Relaxed crystal structures

Yb3Rh3Ga8 (Immm), relaxed in r2SCAN:
{"group": "Immm", "cell": {"a": 4.164, "b": 9.614, "c": 12.432}, "sites": [["Yb", "2a", 0, 0, 0], ["Yb", "4i", 0, 0, 0.3262], ["Rh", "2d", 0.5, 0, 0.5], ["Rh", "4h", 0, 0.225, 0.5], ["Ga", "8l", 0, 0.2849, 0.1208], ["Ga", "8l", 0, 0.3658, 0.329]]}

Ca3Zn4Ga7 (Immm), relaxed in r2SCAN:
{"group": "Immm", "cell": {"a": 4.276, "b": 9.826, "c": 12.528}, "sites": [["Ca", "2a", 0, 0, 0], ["Ca", "4i", 0, 0, 0.3083], ["Ga", "2d", 0.5, 0, 0.5], ["Ga", "4h", 0, 0.205, 0.5], ["Zn", "8l", 0, 0.2743, 0.1478], ["Ga", "8l", 0, 0.3696, 0.3406]]}

Ca3Au6Ga5 (Immm), relaxed in r2SCAN:
{"group": "Immm", "cell": {"a": 4.587, "b": 8.845, "c": 13.522}, "sites": [["Ca", "2a", 0, 0, 0], ["Ca", "4i", 0, 0, 0.2988], ["Ga", "2d", 0.5, 0, 0.5], ["Au", "4h", 0, 0.1856, 0.5], ["Au", "8l", 0, 0.2777, 0.1373], ["Ga", "8l", 0, 0.355, 0.3342]]}

Ca3Au2Zn4Ga5 (Immm), relaxed in r2SCAN:
{"group": "Immm", "cell": {"a": 4.323, "b": 9.495, "c": 12.845}, "sites": [["Ca", "2a", 0, 0, 0], ["Ca", "4i", 0, 0, 0.3101], ["Ga", "2d", 0.5, 0, 0.5], ["Au", "4h", 0, 0.2189, 0.5], ["Zn", "8l", 0, 0.2788, 0.1323], ["Ga", "8l", 0, 0.3625, 0.327]]}

Y3Zn6Ga5 (Immm), relaxed in r2SCAN:
{"group": "Immm", "cell": {"a": 4.184, "b": 9.667, "c": 12.353}, "sites": [["Y", "2a", 0, 0, 0], ["Y", "4i", 0, 0, 0.3109], ["Ga", "2d", 0.5, 0, 0.5], ["Zn", "4h", 0, 0.2081, 0.5], ["Zn", "8l", 0, 0.2763, 0.142], ["Ga", "8l", 0, 0.3696, 0.3402]]}

Ca3Au4Zn2Ga5 (Immm), relaxed in r2SCAN:
{"group": "Immm", "cell": {"a": 4.429, "b": 9.32, "c": 13.039}, "sites": [["Ca", "2a", 0, 0, 0], ["Ca", "4i", 0, 0, 0.3032], ["Ga", "2d", 0.5, 0, 0.5], ["Zn", "4h", 0, 0.1994, 0.5], ["Au", "8l", 0, 0.2748, 0.1277], ["Ga", "8l", 0, 0.3582, 0.3293]]}

Ca3Pd2Zn4Ga5 (Immm), relaxed in r2SCAN:
{"group": "Immm", "cell": {"a": 4.326, "b": 9.134, "c": 12.91}, "sites": [["Ca", "2a", 0, 0, 0], ["Ca", "4i", 0, 0, 0.3034], ["Ga", "2d", 0.5, 0, 0.5], ["Pd", "4h", 0, 0.198, 0.5], ["Zn", "8l", 0, 0.2813, 0.1288], ["Ga", "8l", 0, 0.3565, 0.3339]]}

Ca3Zn6Ga5 (Immm), relaxed in r2SCAN:
{"group": "Immm", "cell": {"a": 4.28, "b": 9.526, "c": 12.655}, "sites": [["Ca", "2a", 0, 0, 0], ["Ca", "4i", 0, 0, 0.3021], ["Ga", "2d", 0.5, 0, 0.5], ["Zn", "4h", 0, 0.2006, 0.5], ["Zn", "8l", 0, 0.2782, 0.1392], ["Ga", "8l", 0, 0.3634, 0.3384]]}

Ca3Zn6Ga5 (Imm2), relaxed in r2SCAN:
{"group": "Imm2", "cell": {"a": 4.28, "b": 12.602, "c": 9.581}, "sites": [["Ca", "2a", 0, 0, 0], ["Ca", "4d", 0, 0.2993, 0.0016], ["Zn", "2a", 0, 0, 0.5019], ["Ga", "2b", 0, 0.5, 0.1916], ["Zn", "2b", 0, 0.5, 0.8057], ["Zn", "4d", 0, 0.1356, 0.2819], ["Zn", "4d", 0, 0.1431, 0.7229], ["Ga", "4d", 0, 0.3399, 0.3667], ["Ga", "4d", 0, 0.3402, 0.6399]]}

Ca3Zn6Ga5 (C2/m), relaxed in r2SCAN:
{"group": "C2/m", "cell": {"a": 10.612, "b": 4.266, "c": 12.754, "beta": 113.04}, "sites": [["Ca", "2d", 0, 0.5, 0.5], ["Ca", "4i", 0.4983, 0, 0.8219], ["Ga", "2a", 0, 0, 0], ["Ga", "4i", 0.1492, 0, 0.718], ["Ga", "4i", 0.11, 0, 0.3601], ["Zn", "4i", 0.7396, 0, 0.06], ["Zn", "4i", 0.7843, 0, 0.8085], ["Zn", "4i", 0.7471, 0, 0.4285]]}
